Relaxed surfaces of Hg3BeSe4 (I-42m)

Miller indices refer to the conventional cell with roughly a = 6.0 Å, c = 11.9 Å. A slab's termination, or an adsorbate's site, needn't be the most stable one. Unless it was free, the lattice is the bulk crystal's, which may come from another functional.

A (110) slab (3 Be, 9 Hg and 12 Se atoms), relaxed in r2SCAN+rVV10 with the first 8 atoms held:
24
Lattice="7.1729 0 0 -2.3262 6.7852 0 0 0 24.8199" pbc="T T F"
Be 0 0 11.239
Se 2.121 0.731 11.239
Hg 2.423 3.393 11.239
Se 4.843 4.542 11.239
Se 6.115 0.756 13.067
Hg 3.586 0 13.324
Hg -1.163 3.393 13.324
Se 1.365 4.149 13.581
Se 2.482 1.161 6.865
Se 4.553 4.061 6.865
Hg -1.946 6.514 7.49
Be 2.677 3.211 7.603
Se 1.301 4.194 8.935
Hg 3.546 0.098 9.039
Hg 5.904 3.399 9.039
Se 6.079 0.782 9.463
Se 2.364 1.152 15.386
Se 4.523 4.176 15.386
Hg 7.043 0.093 15.498
Be 2.402 3.408 15.469
Hg -0.879 3.151 16.967
Hg 1.581 6.595 16.967
Se 1.508 4.047 17.385
Se 6.147 0.733 17.888

A (110) slab (3 Be, 9 Hg and 12 Se atoms), relaxed in r2SCAN+rVV10:
24
Lattice="7.1729 0 0 -2.3262 6.7852 0 0 0 26.6477" pbc="T T F"
Se 1.542 3.887 7.085
Hg -0.729 3.984 7.884
Se 2.567 0.954 8.789
Be 2.333 3.202 8.979
Se 4.351 4.377 9.176
Hg 0.361 0.391 9.807
Se 1.334 3.908 10.955
Hg 1.111 6.546 10.951
Hg 5.869 3.56 11.213
Se 5.855 0.831 11.614
Se 2.095 0.435 13.324
Hg 2.313 3.066 13.324
Se 4.622 4.525 13.324
Be 4.728 6.772 13.324
Se 5.855 0.831 15.033
Hg 5.869 3.56 15.435
Se 1.334 3.908 15.692
Hg 1.111 6.546 15.696
Hg 0.361 0.391 16.84
Se 4.351 4.377 17.472
Be 2.333 3.202 17.668
Se 2.567 0.954 17.858
Hg -0.729 3.984 18.764
Se 1.542 3.887 19.562

A (110) slab (5 Be, 15 Hg and 20 Se atoms), relaxed in r2SCAN+rVV10 with the first 16 atoms held:
40
Lattice="7.1729 0 0 -2.3262 6.7852 0 0 0 33.1584" pbc="T T F"
Se 6.115 0.756 13.067
Hg 3.586 0 13.324
Hg -1.163 3.393 13.324
Se 1.365 4.149 13.581
Hg 0 0 15.408
Se 2.419 1.149 15.408
Be 2.423 3.393 15.408
Se 4.544 4.124 15.408
Se 1.365 4.149 17.236
Hg 3.586 0 17.493
Hg -1.163 3.393 17.493
Se 6.115 0.756 17.75
Be 0 0 19.578
Se 2.121 0.731 19.578
Hg 2.423 3.393 19.578
Se 4.843 4.542 19.578
Se 2.488 1.148 6.85
Se 4.567 4.059 6.85
Hg -1.942 6.511 7.51
Be 2.706 3.191 7.609
Hg 3.589 0.044 8.974
Hg 5.97 3.376 8.974
Se 1.357 4.154 8.978
Se 6.092 0.772 9.477
Se 2.152 0.693 11.191
Se 4.889 4.525 11.191
Hg 2.501 3.337 11.319
Be -2.318 6.78 11.273
Se 6.131 0.744 21.421
Hg -1.136 3.391 21.628
Hg 1.27 6.76 21.628
Se 1.399 4.124 21.945
Se 2.395 1.127 23.722
Se 4.557 4.155 23.722
Be 2.445 3.377 23.831
Hg 7.079 0.067 23.859
Hg -0.85 3.133 25.305
Hg 1.607 6.573 25.305
Se 1.536 4.026 25.734
Se 6.169 0.717 26.235
